Relaxed surfaces of LaThPd6S8 (Pm-3)

Miller indices refer to the conventional cell with roughly a = 6.7 Å. A slab's termination, or an adsorbate's site, needn't be the most stable one. Unless it was free, the lattice is the bulk crystal's, which may come from another functional.

A (211) slab with O added as an adsorbate (3 La, 1 O, 18 Pd, 24 S and 3 Th atoms), relaxed in r2SCAN with the first 30 atoms held:
49
Lattice="9.5521 0 0 0 11.6989 0 0 0 23.9488" pbc="T T F"
S 2.382 4.969 6.734
S 7.268 10.769 6.726
Pd 8.545 0.814 7.617
Pd 1.069 6.7 7.649
S 0.085 2.894 7.933
S 4.846 3.021 7.946
S 4.735 8.732 7.941
S 9.509 8.757 7.854
La 4.99 0.015 8.036
Pd 7.17 8.809 8.029
Pd 2.43 3.011 8.064
Th 4.536 5.851 8.189
Pd 8.56 4.852 8.636
Pd 0.976 10.722 8.614
S 2.377 0.909 9.211
S 7.113 6.694 9.154
S 7.167 1.091 9.461
S 2.417 6.891 9.535
Pd 5.953 2.969 10.117
Pd 3.651 8.766 10.142
Th 0 1.95 10.724
S 9.536 4.841 10.733
La 0 7.799 10.724
S 4.82 10.729 10.687
Pd 7.205 10.746 10.683
S 0.016 10.757 10.716
Pd 2.347 4.852 10.766
S 4.732 4.869 10.762
Pd 3.599 0.931 11.332
Pd 5.901 6.832 11.307
S 2.406 2.832 11.997
S 7.058 8.773 11.964
S 2.344 8.735 12.081
S 7.221 3.013 12.214
Pd 1.222 10.709 12.748
Pd 8.585 4.871 12.832
Pd 7.242 0.898 13.287
S 4.877 1.083 13.395
La 4.596 3.982 13.435
Pd 2.346 6.746 13.372
S 0.039 0.955 13.477
S 4.763 6.884 13.463
Th 4.522 9.967 13.519
S 0.009 6.823 13.627
Pd 1.062 3.048 13.843
Pd 8.435 8.876 13.771
O 2.767 10.534 14.267
S 7.183 10.637 14.594
S 2.263 4.828 14.733

A (211) slab (3 La, 18 Pd, 24 S and 3 Th atoms), relaxed in r2SCAN with the first 30 atoms held:
48
Lattice="9.5521 0 0 0 11.6989 0 0 0 23.9488" pbc="T T F"
S 2.382 4.969 6.734
S 7.268 10.769 6.726
Pd 8.545 0.814 7.617
Pd 1.069 6.7 7.649
S 0.085 2.894 7.933
S 4.846 3.021 7.946
S 4.735 8.732 7.941
S 9.509 8.757 7.854
La 4.99 0.015 8.036
Pd 7.17 8.809 8.029
Pd 2.43 3.011 8.064
Th 4.536 5.851 8.189
Pd 8.56 4.852 8.636
Pd 0.976 10.722 8.614
S 2.377 0.909 9.211
S 7.113 6.694 9.154
S 7.167 1.091 9.461
S 2.417 6.891 9.535
Pd 5.953 2.969 10.117
Pd 3.651 8.766 10.142
Th 0 1.95 10.724
S 9.536 4.841 10.733
La 0 7.799 10.724
S 4.82 10.729 10.687
Pd 7.205 10.746 10.683
S 0.016 10.757 10.716
Pd 2.347 4.852 10.766
S 4.732 4.869 10.762
Pd 3.599 0.931 11.332
Pd 5.901 6.832 11.307
S 7.136 8.707 11.913
S 2.385 2.81 11.987
S 7.175 2.991 12.239
S 2.44 8.904 12.296
Pd 8.576 4.877 12.836
Pd 0.991 10.746 12.816
Th 5.017 9.748 13.26
Pd 7.122 0.889 13.387
La 4.563 3.885 13.414
Pd 2.384 6.788 13.417
S 4.706 0.878 13.503
S 9.468 1.006 13.515
S 4.818 6.865 13.506
S 0.044 6.84 13.596
Pd 1.008 3.085 13.831
Pd 8.484 8.896 13.799
S 2.285 4.828 14.721
S 7.172 10.628 14.714

A (211) slab with CO added as an adsorbate (1 C, 3 La, 1 O, 18 Pd, 24 S and 3 Th atoms), relaxed in r2SCAN with the first 30 atoms held:
50
Lattice="9.5521 0 0 0 11.6989 0 0 0 23.9488" pbc="T T F"
S 2.382 4.969 6.734
S 7.268 10.769 6.726
Pd 8.545 0.814 7.617
Pd 1.069 6.7 7.649
S 0.085 2.894 7.933
S 4.846 3.021 7.946
S 4.735 8.732 7.941
S 9.509 8.757 7.854
La 4.99 0.015 8.036
Pd 7.17 8.809 8.029
Pd 2.43 3.011 8.064
Th 4.536 5.851 8.189
Pd 8.56 4.852 8.636
Pd 0.976 10.722 8.614
S 2.377 0.909 9.211
S 7.113 6.694 9.154
S 7.167 1.091 9.461
S 2.417 6.891 9.535
Pd 5.953 2.969 10.117
Pd 3.651 8.766 10.142
Th 0 1.95 10.724
S 9.536 4.841 10.733
La 0 7.799 10.724
S 4.82 10.729 10.687
Pd 7.205 10.746 10.683
S 0.016 10.757 10.716
Pd 2.347 4.852 10.766
S 4.732 4.869 10.762
Pd 3.599 0.931 11.332
Pd 5.901 6.832 11.307
S 7.138 8.711 11.928
S 2.401 2.804 12.025
S 7.157 2.965 12.204
S 2.437 8.91 12.291
Pd 0.989 10.749 12.819
Pd 8.52 4.861 12.96
Th 5.012 9.74 13.269
Pd 7.09 0.892 13.38
La 4.591 3.901 13.437
Pd 2.394 6.818 13.446
S 4.685 0.875 13.487
S 9.444 1.007 13.49
S 4.822 6.872 13.508
S 0.045 6.926 13.551
Pd 8.463 8.956 13.83
Pd 0.934 3.149 13.913
S 7.132 10.66 14.742
C 8.868 3.948 14.766
S 2.365 4.877 14.779
O 8.214 3.948 15.726

A (211) slab with CO added as an adsorbate (1 C, 3 La, 1 O, 18 Pd, 24 S and 3 Th atoms), relaxed in r2SCAN with the first 30 atoms held:
50
Lattice="9.5521 0 0 0 11.6989 0 0 0 23.9488" pbc="T T F"
S 2.382 4.969 6.734
S 7.268 10.769 6.726
Pd 8.545 0.814 7.617
Pd 1.069 6.7 7.649
S 0.085 2.894 7.933
S 4.846 3.021 7.946
S 4.735 8.732 7.941
S 9.509 8.757 7.854
La 4.99 0.015 8.036
Pd 7.17 8.809 8.029
Pd 2.43 3.011 8.064
Th 4.536 5.851 8.189
Pd 8.56 4.852 8.636
Pd 0.976 10.722 8.614
S 2.377 0.909 9.211
S 7.113 6.694 9.154
S 7.167 1.091 9.461
S 2.417 6.891 9.535
Pd 5.953 2.969 10.117
Pd 3.651 8.766 10.142
Th 0 1.95 10.724
S 9.536 4.841 10.733
La 0 7.799 10.724
S 4.82 10.729 10.687
Pd 7.205 10.746 10.683
S 0.016 10.757 10.716
Pd 2.347 4.852 10.766
S 4.732 4.869 10.762
Pd 3.599 0.931 11.332
Pd 5.901 6.832 11.307
S 7.137 8.705 11.915
S 2.362 2.832 12.055
S 7.197 2.992 12.226
S 2.46 8.86 12.29
Pd 8.515 4.933 12.812
Pd 1.021 10.689 12.812
Th 5.023 9.737 13.26
Pd 7.129 0.893 13.392
La 4.63 3.888 13.398
Pd 2.425 6.77 13.436
S 4.72 0.875 13.488
S 9.493 0.96 13.459
S 4.849 6.861 13.52
S 0.065 6.853 13.591
Pd 8.489 8.903 13.807
Pd 1.017 3.082 14.003
S 7.171 10.631 14.72
S 2.441 4.861 14.815
C 9.391 3.405 15.458
O 8.693 3.598 16.332
